Relaxed structures from a DFT study of these cases:
- (cyclopentadienyl)tris(dimethylamido)hafnium adsorbed on a full inhibitor layer of methanethiol (bound by MeSH → CH3S* + ½ H2; 6.3 per nm²) on bare Ru(0001)
- the reaction HfCp(NMe2)3 → C11H22HfN3* + H* (by C-H scission; HfCp(NMe2)3 = (cyclopentadienyl)tris(dimethylamido)hafnium) at a full inhibitor layer of methanethiol (bound by MeSH → CH3S* + ½ H2; 6.3 per nm²) on bare Ru(0001)
- the reaction [CH3S]* + HfCp(NMe2)3 → NMe2* + [CH3S]Hf(C5H5)(NMe2)2 (HfCp(NMe2)3 = (cyclopentadienyl)tris(dimethylamido)hafnium) at a full inhibitor layer of methanethiol (bound by MeSH → CH3S* + ½ H2; 6.3 per nm²) on bare Ru(0001)
- the reaction HfCp(NMe2)3 → Hf(C5H5)(NMe2)2* + NMe2* (HfCp(NMe2)3 = (cyclopentadienyl)tris(dimethylamido)hafnium) at a full inhibitor layer of methanethiol (bound by MeSH → CH3S* + ½ H2; 6.3 per nm²) on bare Ru(0001)
- (cyclopentadienyl)tris(dimethylamido)hafnium adsorbed on a full inhibitor layer of methanethiol (bound by MeSH → CH3S* + ½ H2; 6.3 per nm²), less one molecule per cell, on bare Ru(0001)
- the reaction HfCp(NMe2)3 → C11H22HfN3* + H* (by C-H scission; HfCp(NMe2)3 = (cyclopentadienyl)tris(dimethylamido)hafnium) at a full inhibitor layer of methanethiol (bound by MeSH → CH3S* + ½ H2; 6.3 per nm²), less one molecule per cell, on bare Ru(0001)
- the reaction HfCp(NMe2)3 → Hf(C5H5)(NMe2)2* + NMe2* (HfCp(NMe2)3 = (cyclopentadienyl)tris(dimethylamido)hafnium) at a full inhibitor layer of methanethiol (bound by MeSH → CH3S* + ½ H2; 6.3 per nm²), less one molecule per cell, on bare Ru(0001)
- the reaction [CH3S]* + HfCp(NMe2)3 → NMe2* + [CH3S]Hf(C5H5)(NMe2)2 (HfCp(NMe2)3 = (cyclopentadienyl)tris(dimethylamido)hafnium) at a full inhibitor layer of methanethiol (bound by MeSH → CH3S* + ½ H2; 6.3 per nm²), less one molecule per cell, on bare Ru(0001)

They can include metastable forms and reference structures, such as a clean host or a free molecule. Learned potentials proposed many of the starting structures, and made any amorphous part.

A slab (C9H27Ru100S9), relaxed in r2SCAN+rVV10 with the first 50 atoms held:
145
Lattice="13.485 0 0 -6.7425 11.6784 0 0 0 25" pbc="T T F"
Ru 0 1.557 6
Ru 2.697 1.557 6
Ru 5.394 1.557 6
Ru 8.091 1.557 6
Ru 10.788 1.557 6
Ru -1.349 3.893 6
Ru 1.348 3.893 6
Ru 4.045 3.893 6
Ru 6.742 3.893 6
Ru 9.439 3.893 6
Ru -2.697 6.229 6
Ru 0 6.229 6
Ru 2.697 6.229 6
Ru 5.394 6.229 6
Ru 8.091 6.229 6
Ru -4.046 8.564 6
Ru -1.349 8.564 6
Ru 1.348 8.564 6
Ru 4.045 8.564 6
Ru 6.742 8.564 6
Ru -5.394 10.9 6
Ru -2.697 10.9 6
Ru 0 10.9 6
Ru 2.697 10.9 6
Ru 5.394 10.9 6
Ru 1.348 0.779 8.126
Ru 4.045 0.779 8.126
Ru 6.742 0.779 8.126
Ru 9.439 0.779 8.126
Ru 12.136 0.779 8.126
Ru 0 3.114 8.126
Ru 2.697 3.114 8.126
Ru 5.394 3.114 8.126
Ru 8.091 3.114 8.126
Ru 10.788 3.114 8.126
Ru -1.349 5.45 8.126
Ru 1.348 5.45 8.126
Ru 4.045 5.45 8.126
Ru 6.742 5.45 8.126
Ru 9.439 5.45 8.126
Ru -2.697 7.786 8.126
Ru 0 7.786 8.126
Ru 2.697 7.786 8.126
Ru 5.394 7.786 8.126
Ru 8.091 7.786 8.126
Ru -4.046 10.121 8.126
Ru -1.349 10.121 8.126
Ru 1.348 10.121 8.126
Ru 4.045 10.121 8.126
Ru 6.742 10.121 8.126
Ru 2.695 1.551 10.246
Ru 5.393 1.555 10.225
Ru 8.092 1.566 10.235
Ru 6.751 3.883 10.237
Ru 9.445 3.893 10.23
Ru 0.01 6.219 10.241
Ru 2.703 6.222 10.207
Ru -4.037 8.565 10.223
Ru 1.348 8.57 10.228
Ru 4.057 8.553 10.235
Ru -5.398 10.906 10.241
Ru -2.703 10.887 10.243
Ru 0.007 10.893 10.241
Ru 2.698 10.896 10.223
Ru 0.015 1.561 10.252
Ru 10.796 1.559 10.258
Ru -1.345 3.892 10.25
Ru 1.356 3.891 10.25
Ru 4.038 3.906 10.281
Ru -2.7 6.246 10.283
Ru 5.377 6.213 10.269
Ru 8.104 6.234 10.261
Ru -1.364 8.543 10.272
Ru 6.747 8.56 10.26
Ru 5.405 10.898 10.252
Ru 1.339 0.789 12.342
Ru 4.048 0.799 12.32
Ru 6.708 0.788 12.288
Ru 9.429 0.778 12.301
Ru 12.154 0.792 12.286
Ru 0.012 3.076 12.342
Ru 2.699 3.081 12.289
Ru 5.402 3.115 12.305
Ru 8.112 3.098 12.308
Ru 10.818 3.085 12.323
Ru -1.298 5.43 12.279
Ru 1.327 5.424 12.307
Ru 9.433 5.442 12.327
Ru 6.763 5.471 12.306
Ru 0.002 7.775 12.303
Ru 2.689 7.777 12.264
Ru 5.426 7.835 12.329
Ru 8.104 7.768 12.31
Ru 1.346 10.095 12.308
Ru 4.029 10.123 12.292
Ru -4.065 10.169 12.295
Ru -1.316 10.152 12.315
Ru 6.717 10.085 12.352
Ru 4.085 5.423 12.565
Ru -2.611 7.751 12.568
S 9.443 3.859 14.015
S 2.534 6.36 14.003
S -4.118 8.72 14
S 2.676 10.908 14.015
S 5.422 0.021 14.058
S 5.535 4.502 14.101
S 0.75 1.988 14.3
S -1.078 7.6 14.349
S 5.713 9.034 14.337
H -1.093 5.071 14.452
H 12.227 0.544 14.591
C -1.076 5.938 15.137
H 7.321 7.328 15.125
C -0.64 1.199 15.224
H 12.221 1.989 15.642
C 6.598 8.001 15.584
H 3.936 3.753 15.733
H -0.163 5.849 15.729
C 5.965 0.127 15.801
C 9.173 3.698 15.821
C 4.915 4.227 15.805
H -1.957 5.888 15.779
C 2.585 6.782 15.781
C -3.714 8.989 15.764
H -2.681 9.331 15.806
C 2.975 10.781 15.82
H 0.011 11.066 15.941
H -0.208 0.58 16.012
H 6.35 1.133 15.97
H 8.976 2.648 16.032
H 3.503 7.342 15.963
H 1.717 7.417 15.962
H 4.017 10.484 15.953
H 8.309 4.312 16.078
H 5.824 7.417 16.086
H -4.397 9.751 16.134
H 2.309 10.018 16.223
H 9.516 0.07 16.278
H 5.623 3.566 16.305
H 4.857 5.18 16.328
H -3.832 8.054 16.312
H 7.076 8.655 16.312
H 10.06 4.039 16.354
H 2.536 5.878 16.387
H -1.625 11.596 16.454

A slab (C20H50HfN3Ru100S9), relaxed in r2SCAN+rVV10 with the first 50 atoms held:
183
Lattice="13.485 0 0 -6.7425 11.6784 0 0 0 30" pbc="T T F"
Ru 0 1.557 6
Ru 2.697 1.557 6
Ru 5.394 1.557 6
Ru 8.091 1.557 6
Ru 10.788 1.557 6
Ru -1.349 3.893 6
Ru 1.348 3.893 6
Ru 4.045 3.893 6
Ru 6.742 3.893 6
Ru 9.439 3.893 6
Ru -2.697 6.229 6
Ru 0 6.229 6
Ru 2.697 6.229 6
Ru 5.394 6.229 6
Ru 8.091 6.229 6
Ru -4.046 8.564 6
Ru -1.349 8.564 6
Ru 1.348 8.564 6
Ru 4.045 8.564 6
Ru 6.742 8.564 6
Ru -5.394 10.9 6
Ru -2.697 10.9 6
Ru 0 10.9 6
Ru 2.697 10.9 6
Ru 5.394 10.9 6
Ru 1.348 0.779 8.126
Ru 4.045 0.779 8.126
Ru 6.742 0.779 8.126
Ru 9.439 0.779 8.126
Ru 12.136 0.779 8.126
Ru 0 3.114 8.126
Ru 2.697 3.114 8.126
Ru 5.394 3.114 8.126
Ru 8.091 3.114 8.126
Ru 10.788 3.114 8.126
Ru -1.349 5.45 8.126
Ru 1.348 5.45 8.126
Ru 4.045 5.45 8.126
Ru 6.742 5.45 8.126
Ru 9.439 5.45 8.126
Ru -2.697 7.786 8.126
Ru 0 7.786 8.126
Ru 2.697 7.786 8.126
Ru 5.394 7.786 8.126
Ru 8.091 7.786 8.126
Ru -4.046 10.121 8.126
Ru -1.349 10.121 8.126
Ru 1.348 10.121 8.126
Ru 4.045 10.121 8.126
Ru 6.742 10.121 8.126
Ru 5.387 1.558 10.247
Ru 8.078 1.566 10.242
Ru 10.783 1.562 10.246
Ru -1.331 3.876 10.25
Ru 6.745 3.882 10.223
Ru 9.444 3.887 10.231
Ru 0.012 6.22 10.236
Ru 2.709 6.216 10.212
Ru 8.114 6.236 10.243
Ru -4.035 8.567 10.23
Ru -1.363 8.551 10.245
Ru 1.337 8.583 10.208
Ru 4.063 8.563 10.212
Ru 6.749 8.56 10.247
Ru -0.003 10.899 10.244
Ru 2.697 10.902 10.214
Ru 5.409 10.897 10.242
Ru 0.025 1.561 10.257
Ru 2.693 1.56 10.286
Ru 1.361 3.884 10.292
Ru 4.029 3.904 10.291
Ru -2.693 6.228 10.274
Ru 5.383 6.214 10.26
Ru -5.394 10.907 10.269
Ru -2.708 10.885 10.258
Ru 2.692 7.806 12.207
Ru 4.029 0.765 12.298
Ru 6.711 0.762 12.324
Ru 9.417 0.777 12.29
Ru 12.137 0.781 12.267
Ru 5.423 3.108 12.309
Ru 8.11 3.107 12.305
Ru 10.805 3.103 12.311
Ru -1.286 5.431 12.3
Ru 9.42 5.434 12.322
Ru 1.363 5.461 12.306
Ru 6.775 5.459 12.28
Ru 0.012 7.809 12.281
Ru 5.417 7.842 12.305
Ru 8.094 7.763 12.297
Ru 1.343 10.101 12.294
Ru 4.029 10.125 12.274
Ru 6.723 10.075 12.337
Ru -4.055 10.163 12.329
Ru -1.325 10.163 12.305
Ru 1.321 0.774 12.374
Ru -0.012 3.069 12.358
Ru 2.69 3.098 12.426
Ru -2.652 7.757 12.533
Ru 4.107 5.492 12.56
S 5.639 4.579 14.043
S 2.627 6.551 14.03
S -1.103 6.881 14.039
S -4.153 8.599 14.037
S 2.678 10.903 14.011
H 11.485 1.127 14.113
S 9.442 3.792 14.059
S -1.147 11.495 14.201
S 5.694 9.032 14.314
S 0.402 1.677 14.432
N 2.713 3.196 14.485
H 4.329 1.884 14.735
C 12.306 0.876 14.84
H 1.091 4.48 14.843
H 5.673 11.479 14.95
H 7.186 7.222 15.043
H 0.319 9.874 15.243
C 3.502 2.334 15.279
C 1.938 4.011 15.342
H -5.634 10.644 15.295
C 6.47 7.886 15.524
H 3.634 8.129 15.525
H 2.906 1.432 15.627
C -0.368 10.626 15.63
H 8.099 2.629 15.698
H -3.719 6.954 15.72
C 2.866 7.366 15.66
C -3.761 8.043 15.75
H 11.929 1.321 15.762
C 9.058 3.143 15.751
C -0.821 6.713 15.84
C 2.976 10.863 15.829
C 5.745 4.617 15.877
H 2.534 4.762 15.887
H 0.126 6.182 15.939
H 5.644 7.305 15.932
H 1.913 7.835 15.909
H 9.846 2.442 16.021
H -2.799 8.466 16.027
H 3.998 10.514 15.98
H 9.577 0.19 16.224
H 3.889 2.822 16.18
H 1.499 3.417 16.183
H 5.928 3.598 16.212
H 6.57 5.268 16.155
H -1.169 10.154 16.203
H 4.806 4.985 16.291
H -1.628 6.133 16.283
H -0.747 7.699 16.298
H 6.93 8.459 16.328
H 2.273 10.175 16.292
H 0.153 11.354 16.253
H 3.144 6.645 16.43
H -4.531 8.389 16.432
C -5.488 10.812 16.354
H -1.668 3.438 16.518
H 9.027 3.968 16.463
H -3.286 11.069 16.471
H -0.093 4.011 17.038
C -4.236 11.035 16.987
Hf 1.208 1.463 17.173
H 5.941 10.73 17.181
C -0.968 3.448 17.367
C 7 10.854 17.351
N -0.618 2.099 17.806
H 10.846 1.471 17.856
H 4.234 1.495 18.039
H -1.431 4.017 18.185
N 2.447 2.56 18.397
H 4.46 3.197 18.441
C -4.465 11.22 18.367
C 11.74 1.512 18.497
C -5.859 11.137 18.592
C 3.847 2.307 18.656
H 11.956 0.501 18.831
H 2.521 4.644 18.769
C 2.021 3.731 19.136
H 0.945 3.88 19.059
H -3.722 11.435 19.117
H 11.468 2.112 19.378
H -6.346 11.257 19.548
H 4.026 2.047 19.713
H 2.266 3.64 20.205

A slab (C10H30NRu100S8), relaxed in r2SCAN+rVV10 with the first 50 atoms held:
149
Lattice="13.485 0 0 -6.7425 11.6784 0 0 0 30" pbc="T T F"
Ru 0 1.557 6
Ru 2.697 1.557 6
Ru 5.394 1.557 6
Ru 8.091 1.557 6
Ru 10.788 1.557 6
Ru -1.349 3.893 6
Ru 1.348 3.893 6
Ru 4.045 3.893 6
Ru 6.742 3.893 6
Ru 9.439 3.893 6
Ru -2.697 6.229 6
Ru 0 6.229 6
Ru 2.697 6.229 6
Ru 5.394 6.229 6
Ru 8.091 6.229 6
Ru -4.046 8.564 6
Ru -1.349 8.564 6
Ru 1.348 8.564 6
Ru 4.045 8.564 6
Ru 6.742 8.564 6
Ru -5.394 10.9 6
Ru -2.697 10.9 6
Ru 0 10.9 6
Ru 2.697 10.9 6
Ru 5.394 10.9 6
Ru 1.348 0.779 8.126
Ru 4.045 0.779 8.126
Ru 6.742 0.779 8.126
Ru 9.439 0.779 8.126
Ru 12.136 0.779 8.126
Ru 0 3.114 8.126
Ru 2.697 3.114 8.126
Ru 5.394 3.114 8.126
Ru 8.091 3.114 8.126
Ru 10.788 3.114 8.126
Ru -1.349 5.45 8.126
Ru 1.348 5.45 8.126
Ru 4.045 5.45 8.126
Ru 6.742 5.45 8.126
Ru 9.439 5.45 8.126
Ru -2.697 7.786 8.126
Ru 0 7.786 8.126
Ru 2.697 7.786 8.126
Ru 5.394 7.786 8.126
Ru 8.091 7.786 8.126
Ru -4.046 10.121 8.126
Ru -1.349 10.121 8.126
Ru 1.348 10.121 8.126
Ru 4.045 10.121 8.126
Ru 6.742 10.121 8.126
Ru 0.004 1.536 10.243
Ru 5.391 1.562 10.223
Ru 8.098 1.57 10.227
Ru 10.795 1.554 10.248
Ru -1.353 3.886 10.233
Ru 1.375 3.894 10.249
Ru 6.746 3.887 10.233
Ru 9.445 3.896 10.226
Ru 0.006 6.218 10.24
Ru 2.702 6.22 10.21
Ru -4.038 8.571 10.223
Ru 1.344 8.573 10.246
Ru 4.06 8.555 10.235
Ru -2.707 10.889 10.242
Ru 0.015 10.894 10.236
Ru 2.699 10.898 10.226
Ru 5.403 10.9 10.249
Ru 2.687 1.557 10.261
Ru 4.032 3.904 10.292
Ru -2.699 6.233 10.27
Ru 5.377 6.218 10.272
Ru 8.107 6.241 10.265
Ru -1.365 8.547 10.269
Ru 6.748 8.567 10.267
Ru -5.406 10.917 10.252
Ru -0.029 3.113 12.245
Ru 4.081 0.774 12.299
Ru 6.725 0.792 12.269
Ru 9.443 0.787 12.3
Ru 12.163 0.792 12.286
Ru 5.409 3.102 12.315
Ru 8.108 3.098 12.3
Ru 10.821 3.079 12.329
Ru 1.345 5.427 12.295
Ru 9.421 5.44 12.329
Ru -1.314 5.457 12.291
Ru 6.76 5.47 12.307
Ru 0.024 7.805 12.3
Ru 2.695 7.784 12.266
Ru 5.433 7.845 12.338
Ru 8.099 7.774 12.317
Ru -1.303 10.137 12.307
Ru 1.352 10.099 12.321
Ru 4.032 10.134 12.291
Ru -4.061 10.16 12.289
Ru 1.333 0.834 12.379
Ru 2.637 3.022 12.378
Ru 6.713 10.117 12.372
Ru -2.648 7.767 12.537
Ru 4.085 5.436 12.565
S 5.493 0.013 14.045
S 9.443 3.805 14.02
S 2.528 6.357 14.002
S -4.052 8.773 14.048
S 2.714 10.937 14.025
N 1.744 2.045 14.131
S 5.566 4.536 14.077
S -1.261 6.798 14.135
H 0.029 3.438 14.16
S 5.738 9.042 14.338
H 3.267 0.764 14.819
C 0.648 2.749 14.791
C 2.485 1.402 15.216
H 7.264 7.284 15.182
H -0.046 2.047 15.273
H 1.05 3.442 15.549
H -3.04 6.064 15.591
C 6.709 8.117 15.61
H -2.352 9.367 15.641
C -1.978 6.257 15.742
C -3.429 9.218 15.724
C 5.986 0.295 15.787
H 1.8 0.792 15.822
H 9.058 2.247 15.788
C 9.22 3.325 15.776
C 5.101 4.52 15.848
C 2.555 6.758 15.787
C 3.206 10.906 15.788
H 6.249 1.347 15.888
H 2.936 2.158 15.879
H 4.098 4.103 15.927
H 4.185 11.379 15.863
H -1.459 5.34 16.021
H 3.461 7.331 15.987
H 1.67 7.37 15.965
H -3.925 10.147 16.005
H 0.106 11.338 15.988
H 7.382 8.808 16.117
H 3.274 9.865 16.1
H 8.346 3.852 16.16
H 5.133 5.539 16.231
H 10.11 3.59 16.345
H 5.972 7.753 16.331
H 5.155 0.038 16.446
H 5.817 3.892 16.377
H 2.519 5.847 16.383
H -3.67 8.426 16.432
H 2.463 11.445 16.376
H -1.814 7.029 16.492

A molecule (C10H20HfN2S), relaxed in r2SCAN+rVV10:
34
C10H20HfN2S
C -0.948 1.784 -2.476
S -1.394 0.019 -2.27
H -1.039 2.333 -1.538
H 0.073 1.871 -2.842
H -1.632 2.221 -3.203
Hf -0.213 -0.428 -0.179
C 0.105 -2.834 -0.978
C 0.938 -2.648 0.142
C 0.106 -2.424 1.272
C -1.241 -2.492 0.846
C -1.242 -2.721 -0.548
H 0.426 -2.997 -1.996
H 2.017 -2.659 0.147
H 0.445 -2.254 2.284
H -2.111 -2.349 1.469
H -2.114 -2.798 -1.18
C 2.637 -0.067 -1.303
N 1.59 0.476 -0.461
C 2.01 1.734 0.127
H 2.308 -0.983 -1.799
H 2.919 0.646 -2.09
H 3.548 -0.296 -0.73
H 2.271 2.465 -0.652
H 1.213 2.163 0.733
H 2.9 1.609 0.762
C -0.542 0.876 2.467
N -1.131 0.798 1.144
C -2.431 1.432 1.097
H -1.171 0.392 3.229
H 0.442 0.392 2.489
H -0.389 1.919 2.777
H -2.361 2.496 1.366
H -3.137 0.967 1.8
H -2.852 1.356 0.094

A slab (C20H50HfN3Ru100S9), relaxed in r2SCAN+rVV10 with the first 50 atoms held:
183
Lattice="13.485 0 0 -6.7425 11.6784 0 0 0 30" pbc="T T F"
Ru 0 1.557 6
Ru 2.697 1.557 6
Ru 5.394 1.557 6
Ru 8.091 1.557 6
Ru 10.788 1.557 6
Ru -1.349 3.893 6
Ru 1.348 3.893 6
Ru 4.045 3.893 6
Ru 6.742 3.893 6
Ru 9.439 3.893 6
Ru -2.697 6.229 6
Ru 0 6.229 6
Ru 2.697 6.229 6
Ru 5.394 6.229 6
Ru 8.091 6.229 6
Ru -4.046 8.564 6
Ru -1.349 8.564 6
Ru 1.348 8.564 6
Ru 4.045 8.564 6
Ru 6.742 8.564 6
Ru -5.394 10.9 6
Ru -2.697 10.9 6
Ru 0 10.9 6
Ru 2.697 10.9 6
Ru 5.394 10.9 6
Ru 1.348 0.779 8.126
Ru 4.045 0.779 8.126
Ru 6.742 0.779 8.126
Ru 9.439 0.779 8.126
Ru 12.136 0.779 8.126
Ru 0 3.114 8.126
Ru 2.697 3.114 8.126
Ru 5.394 3.114 8.126
Ru 8.091 3.114 8.126
Ru 10.788 3.114 8.126
Ru -1.349 5.45 8.126
Ru 1.348 5.45 8.126
Ru 4.045 5.45 8.126
Ru 6.742 5.45 8.126
Ru 9.439 5.45 8.126
Ru -2.697 7.786 8.126
Ru 0 7.786 8.126
Ru 2.697 7.786 8.126
Ru 5.394 7.786 8.126
Ru 8.091 7.786 8.126
Ru -4.046 10.121 8.126
Ru -1.349 10.121 8.126
Ru 1.348 10.121 8.126
Ru 4.045 10.121 8.126
Ru 6.742 10.121 8.126
Ru 5.383 1.564 10.239
Ru 8.088 1.569 10.233
Ru 6.75 3.88 10.235
Ru 9.445 3.89 10.229
Ru 0.011 6.216 10.241
Ru 2.706 6.213 10.203
Ru 8.111 6.233 10.238
Ru -1.361 8.54 10.248
Ru -4.037 8.566 10.224
Ru 1.338 8.577 10.207
Ru 4.063 8.566 10.21
Ru 6.747 8.559 10.244
Ru -0.001 10.898 10.231
Ru 2.697 10.901 10.216
Ru 5.407 10.894 10.24
Ru 0.022 1.561 10.26
Ru 2.687 1.563 10.292
Ru 10.789 1.563 10.254
Ru -1.335 3.888 10.271
Ru 1.364 3.882 10.294
Ru 4.024 3.904 10.302
Ru -2.691 6.244 10.275
Ru 5.378 6.212 10.261
Ru -5.391 10.903 10.269
Ru -2.712 10.876 10.26
Ru 2.69 7.801 12.2
Ru 4.045 0.763 12.312
Ru 6.713 0.787 12.287
Ru 9.42 0.776 12.289
Ru 12.135 0.777 12.267
Ru 5.417 3.114 12.314
Ru 8.106 3.101 12.314
Ru 10.819 3.095 12.324
Ru -1.294 5.434 12.281
Ru 9.439 5.436 12.315
Ru 1.338 5.464 12.309
Ru 6.773 5.466 12.288
Ru 0.001 7.782 12.286
Ru 5.415 7.84 12.301
Ru 8.103 7.754 12.288
Ru -4.066 10.141 12.34
Ru -1.319 10.143 12.293
Ru 1.339 10.101 12.288
Ru 4.015 10.124 12.284
Ru 6.728 10.068 12.333
Ru 1.315 0.763 12.364
Ru -0.011 3.07 12.371
Ru 2.683 3.099 12.451
Ru 4.101 5.483 12.548
Ru -2.612 7.74 12.559
S 9.436 3.886 14.023
S 2.577 6.535 14.007
S -4.178 8.529 14.043
S 2.639 10.917 14.018
S 5.61 4.589 14.057
S -1.255 11.608 14.056
H 12.014 0.048 14.22
S -1.048 7.762 14.342
S 5.64 9.058 14.298
S 0.399 1.666 14.407
N 2.69 3.185 14.529
H -1.026 5.274 14.576
H 1.157 4.557 14.823
C 12.295 0.895 14.882
H 11.511 1.649 14.894
H 4.508 2.175 14.919
H 7.071 7.238 15.119
H 3.106 1.214 15.173
C -0.997 6.157 15.236
C 3.475 2.256 15.279
C 1.912 4.009 15.38
H -6.108 10.601 15.519
C 2.61 7.382 15.635
C 6.351 7.925 15.56
H 3.436 8.092 15.604
H -3.487 10.868 15.552
H 9.522 6.837 15.708
H 1.66 7.917 15.705
C 9.091 3.968 15.823
H -0.069 6.123 15.811
C -3.905 7.924 15.763
C 2.976 10.876 15.831
C -0.708 11.414 15.794
H 0.379 11.386 15.789
H 12.396 0.442 15.87
C 5.475 4.61 15.89
H -1.849 6.118 15.916
H 5.497 7.371 15.947
H 8.199 4.579 15.951
H 2.502 4.708 15.992
H 3.964 10.431 15.966
H -0.971 3.329 16.062
H 1.275 3.482 16.149
H -2.916 8.249 16.082
H 9.693 0.22 16.209
H 8.915 2.956 16.19
H 4.438 4.77 16.177
H -1.114 10.481 16.188
H 3.564 2.551 16.347
H 5.824 3.644 16.254
H 9.939 4.421 16.336
H 6.102 5.411 16.275
H 2.217 10.265 16.318
H 5.679 0.594 16.369
H -4.669 8.328 16.418
H 6.792 8.507 16.37
C -5.523 10.822 16.402
C -4.123 10.969 16.421
H 2.72 6.671 16.456
Hf 1.521 1.549 17.011
H 11.238 2.632 17.072
C -1.245 3.083 17.089
N -0.288 2.193 17.711
H -1.328 4.027 17.654
C -6 11.01 17.726
C -3.727 11.274 17.738
H 6.454 10.957 18.043
H -2.713 11.419 18.072
N 2.507 2.692 18.441
H 1.011 4.182 18.396
H 2.67 4.809 18.415
C -4.888 11.303 18.552
H 4.526 3.287 18.673
H 4.239 1.554 18.844
C 2.009 4.011 18.796
C 3.812 2.533 19.046
H 11.8 1.363 19.069
C -0.723 1.901 19.063
H 0.009 1.3 19.601
H -0.868 2.828 19.637
H -4.91 11.507 19.611
H 1.969 4.133 19.889
H 3.763 2.663 20.138
